Relaxed structures from a DFT study of interstitial O in amorphous In-Ga oxide (In:Ga = 1:1)

They can include metastable forms and reference structures, such as a clean host or a free molecule. Learned potentials proposed many of the starting structures, and made any amorphous part.

A periodic cell (Ga36In36O109, charge -2), relaxed in HSE06:
181
Lattice="13.2129 0 0 0 13.2129 0 0 0 13.2129" pbc="T T T"
O 11.862 11.532 0.024
O 12.878 3.273 0.093
In 5.936 5.952 0.094
O 2.922 7.846 0.132
O 5.808 0.121 0.24
In 8.204 8.431 0.223
O 2.02 10.887 0.161
Ga 12.832 5.095 0.278
O 8.983 12.087 0.267
In 4.737 2.078 0.506
O 2.791 0.885 0.64
O 6.349 3.618 0.635
Ga 12.654 13.159 0.553
O 11.157 1.042 0.832
O 10.195 7.627 0.823
Ga 2.859 6.15 0.854
In 13.122 10.159 1.046
In 9.805 5.551 1.098
O 6.584 7.601 1.277
O 1.174 5.64 1.367
In 3.039 9.495 1.363
Ga 2.402 12.453 1.494
O 3.491 3.473 1.618
Ga 6.765 0.185 1.79
O 8.279 1.341 1.796
O 11.658 4.883 1.841
O 4.51 5.985 1.798
O 8.901 9.652 1.838
In 11.842 2.776 1.9
O 0.532 12.153 1.856
Ga 9.054 11.47 1.979
O 0.155 1.366 2.07
O 3.77 11.4 2.147
In 2.004 2.264 2.323
In 7.4 3.28 2.419
O 8.23 5.197 2.368
O 1.229 9.233 2.414
O 5.579 1.408 2.544
Ga 10.284 8.6 2.469
Ga 5.438 7.472 2.672
O 11.76 9.626 2.775
O 7.428 12.059 2.845
O 4.261 8.801 2.86
Ga 4.138 4.35 3.15
Ga 1.013 5.34 3.18
O 10.252 12.233 3.168
O 2.458 0.373 3.317
O 0.606 3.57 3.433
O 9.941 7.2 3.542
In 9.338 0.844 3.707
O 10.833 2.293 3.654
O 5.881 4.136 3.664
In 0.342 0.18 3.757
O 2.791 5.501 3.797
In 4.654 10.639 3.821
O 13.162 6.56 3.962
In 4.383 0.952 4.191
O 3.382 2.802 4.229
In 8.16 6.241 4.202
In 0.464 8.597 4.209
O 8.303 2.722 4.274
O 6.261 7.099 4.256
O 6.375 9.84 4.593
In 11.195 10.729 4.587
O 9.273 10.158 4.832
In 11.337 6.322 4.899
In 7.586 11.487 5.036
O 12.761 11.999 4.975
O 5.163 12.449 5.045
Ga 10.246 3.33 5.116
O 9.593 5.069 5.113
O 2.211 7.696 5.208
Ga 0.266 3.276 5.323
O 11.858 8.59 5.359
O 8.563 0.036 5.493
O 0.135 1.455 5.461
In 6.756 3.48 5.463
O 11.931 4.247 5.561
O 3.682 10.365 5.591
Ga 2.66 5.959 5.705
Ga 6.476 8.37 5.679
O 0.969 9.98 5.906
O 5.153 2.154 6.02
O 1.753 4.202 5.98
O 8.248 7.814 5.998
Ga 3.517 3.234 6.062
O 4.298 4.981 6.191
Ga 2.559 9.137 6.262
O 7.171 5.338 6.351
Ga 0.704 11.693 6.446
O 10.345 2.021 6.491
Ga 9.149 9.497 6.593
Ga 4.163 11.872 6.642
O 2.35 12.602 6.694
O 7.611 10.447 6.919
O 11.248 6.574 7.003
O 10.904 10.416 7.029
O 7.524 2.365 7.052
O 5.425 7.723 7.112
Ga 8.888 0.909 7.19
Ga 5.616 5.836 7.238
In 12.17 1.173 7.324
Ga 11.67 8.477 7.264
O 2.33 6.161 7.54
In 9.023 6.515 7.502
Ga 5.948 1.325 7.642
O 2.877 2.516 7.679
O 13.055 3.086 7.722
O 4.495 0.198 7.787
O 13.022 12.502 7.801
In 11.662 4.632 7.919
O 9.584 4.638 8.04
O 2.865 8.742 7.993
O 4.912 10.815 7.956
O 7.289 0.009 8.078
Ga 2.732 0.689 8.055
O 9.811 8.443 8.057
O 10.311 13.148 8.143
In 1.643 4.212 8.243
O 13.155 8.586 8.332
Ga 1.435 7.437 8.49
Ga 4.644 9.079 8.528
Ga 10.525 11.353 8.59
In 7.907 3.641 8.712
In 6.864 11.216 8.738
O 6.051 4.913 8.799
O 0.171 5.664 8.824
O 8.946 1.843 9.166
O 6.094 2.216 9.348
O 8.931 10.815 9.424
O 8.132 6.93 9.502
O 6.327 9.231 9.479
O 1.91 0.395 9.623
O 12.206 1.115 9.662
Ga 10.396 1.037 9.947
O 3.034 4.671 9.863
In 0.134 12.5 9.952
In 8.632 8.868 10.052
O 11.648 11.09 10.089
In 4.865 3.704 10.197
In 7.47 0.733 10.255
O 11.62 4.347 10.26
O 1.503 7.583 10.336
O 3.917 9.109 10.398
O 1.149 10.745 10.442
Ga 12.68 5.882 10.524
In 13.094 9.131 10.492
O 11.767 7.469 10.582
O 6.502 12.207 10.65
O 8.552 4.308 10.705
Ga 7.502 5.927 10.844
O 1.428 2.791 11.055
O 9.566 13.056 11.086
In 3.27 7.269 11.328
Ga 5.69 9.084 11.312
O 10.591 2.241 11.507
In 12.696 2.297 11.456
Ga 10.259 4.12 11.515
Ga 2.136 4.385 11.482
O 6.224 4.675 11.535
In 2.917 10.714 11.453
O 3.732 12.599 11.485
In 2.485 1.03 11.618
O 5.367 7.233 11.649
O 4.104 2.464 11.764
O 9.966 9.129 11.78
O 7.438 9.312 11.806
O 0.638 5.446 11.886
In 10.273 11.223 11.892
O 0.322 0.391 12.114
O 7.672 1.747 12.054
Ga 5.408 12.137 12.118
Ga 7.578 3.533 12.364
Ga 11.203 7.796 12.369
O 3.352 5.362 12.465
O 11.219 5.749 12.542
O 4.901 10.379 12.471
O 8.009 6.401 12.577
O 12.733 8.805 12.682
In 9.385 0.955 13.02
O 9.267 3.83 13.184

A periodic cell (Ga36In36O108), relaxed in r2SCAN:
180
Lattice="13.2129 0 0 0 13.2129 0 0 0 13.2129" pbc="T T T"
In 5.901 5.899 0.004
O 12.967 3.244 0.075
O 2.884 7.84 0.079
O 1.988 10.931 0.107
O 5.789 0.16 0.209
In 8.192 8.364 0.214
O 8.957 12.08 0.232
Ga 12.942 5.071 0.26
In 4.699 2.099 0.489
Ga 12.677 13.178 0.539
O 2.789 0.903 0.614
O 6.353 3.603 0.596
O 11.179 1.055 0.843
O 10.184 7.542 0.782
Ga 2.873 6.187 0.897
In 0.001 10.145 0.942
In 9.912 5.472 1.104
In 3.175 9.55 1.206
O 6.692 7.4 1.316
O 1.206 5.629 1.418
Ga 2.409 12.48 1.498
O 3.513 3.484 1.637
Ga 6.76 0.191 1.757
O 8.299 1.329 1.776
O 4.513 5.987 1.847
O 8.919 9.619 1.826
In 11.907 2.778 1.92
O 11.766 4.885 1.859
Ga 9.002 11.444 1.938
O 0.538 12.149 1.86
O 0.205 1.367 2.054
O 3.823 11.442 2.094
O 8.321 5.099 2.331
O 1.346 9.244 2.332
In 2.03 2.297 2.392
In 7.376 3.232 2.406
Ga 10.323 8.544 2.37
O 5.63 1.444 2.555
O 11.814 9.564 2.612
Ga 5.482 7.438 2.679
O 4.34 8.811 2.752
O 7.389 12.035 2.793
O 10.272 12.256 3.031
Ga 4.171 4.384 3.152
Ga 1.014 5.309 3.232
O 2.498 0.358 3.317
O 0.59 3.548 3.529
O 9.935 7.23 3.551
In 9.378 0.86 3.68
O 10.869 2.323 3.678
O 5.931 4.2 3.668
In 0.367 0.179 3.752
O 2.801 5.476 3.847
In 4.696 10.618 3.759
O 13.182 6.568 4.003
In 8.14 6.199 4.079
In 0.584 8.597 4.115
In 4.416 0.932 4.194
O 3.423 2.803 4.237
O 8.346 2.759 4.29
O 6.301 7.12 4.301
In 11.259 10.765 4.273
O 6.46 9.812 4.491
In 11.333 6.324 4.877
O 9.356 10.39 4.874
In 7.48 11.569 5.011
O 12.748 11.99 4.969
O 5.237 12.414 5.048
Ga 10.214 3.327 5.149
O 9.556 5.12 5.178
O 2.25 7.652 5.233
O 11.937 8.735 5.24
O 8.511 0.076 5.436
O 0.157 1.413 5.471
Ga 0.262 3.255 5.467
In 6.748 3.468 5.467
O 11.909 4.289 5.634
O 3.821 10.292 5.591
Ga 2.715 5.915 5.746
Ga 6.491 8.439 5.716
O 1.069 9.98 5.819
O 5.168 2.101 6.014
O 1.802 4.171 6.048
Ga 3.54 3.202 6.086
O 8.308 7.883 6.108
O 4.39 4.927 6.228
Ga 2.63 9.113 6.241
O 7.188 5.338 6.383
Ga 0.761 11.668 6.398
O 10.353 1.955 6.479
Ga 9.072 9.548 6.45
Ga 4.197 11.829 6.644
O 2.394 12.593 6.646
O 7.493 10.387 6.878
O 7.538 2.326 7.039
O 11.086 6.765 7.004
O 5.439 7.74 7.129
Ga 11.901 8.467 7.078
Ga 8.91 0.813 7.167
In 12.157 1.053 7.279
Ga 5.641 5.867 7.281
In 8.966 6.286 7.312
Ga 5.967 1.284 7.63
O 13.119 3.008 7.639
O 2.478 6.115 7.598
O 10.548 9.698 7.552
O 4.527 0.147 7.801
O 2.986 2.501 7.76
O 13.006 12.36 7.765
In 11.72 4.563 7.947
O 9.67 4.496 7.986
O 2.863 8.74 7.993
O 4.854 10.778 8.024
O 10.289 12.9 7.979
Ga 2.763 0.655 8.054
O 7.286 13.158 8.073
O 0.046 8.575 8.247
In 1.708 4.149 8.343
Ga 1.511 7.409 8.445
Ga 4.614 9.031 8.579
In 7.992 3.517 8.716
O 0.192 5.637 8.723
Ga 10.4 11.215 8.705
In 6.797 11.168 8.753
O 6.215 5.064 8.906
O 9 1.701 9.1
O 6.136 2.213 9.336
O 8.332 6.979 9.313
O 8.8 10.682 9.47
O 1.891 0.323 9.585
O 12.185 1.069 9.568
O 6.274 9.162 9.567
O 3.127 4.781 9.937
In 0.093 12.457 9.912
Ga 10.424 1.028 10.002
In 4.908 3.708 10.145
O 11.602 11 10.118
In 7.501 0.631 10.263
O 11.753 4.315 10.27
O 1.411 7.479 10.3
In 8.39 8.823 10.27
O 3.838 9.073 10.423
In 13.041 9.1 10.434
O 1.107 10.704 10.363
Ga 12.873 5.898 10.503
O 11.767 7.392 10.519
O 8.611 4.303 10.617
Ga 7.47 5.88 10.571
O 6.462 12.143 10.68
O 1.43 2.819 10.788
O 9.573 12.999 11.054
In 3.193 7.14 11.291
In 12.725 2.376 11.375
Ga 5.56 9.057 11.405
In 2.858 10.738 11.382
O 3.727 12.617 11.443
O 10.611 2.244 11.485
Ga 10.311 4.163 11.473
O 6.262 4.618 11.486
In 2.418 1.011 11.58
Ga 2.337 4.207 11.576
O 5.291 7.205 11.626
O 3.906 2.627 11.778
O 9.886 9.063 11.822
O 0.789 5.376 11.891
In 10.272 11.171 11.949
O 7.71 1.738 12.01
O 7.278 9.436 11.968
O 0.309 0.426 12.063
Ga 5.359 12.111 12.151
Ga 7.604 3.53 12.319
O 7.954 6.514 12.273
Ga 11.187 7.72 12.308
O 11.287 5.699 12.53
O 3.448 5.328 12.567
O 12.693 8.778 12.611
O 4.758 10.365 12.562
In 9.409 0.957 13.023
O 9.285 3.852 13.115
O 11.906 11.544 13.2
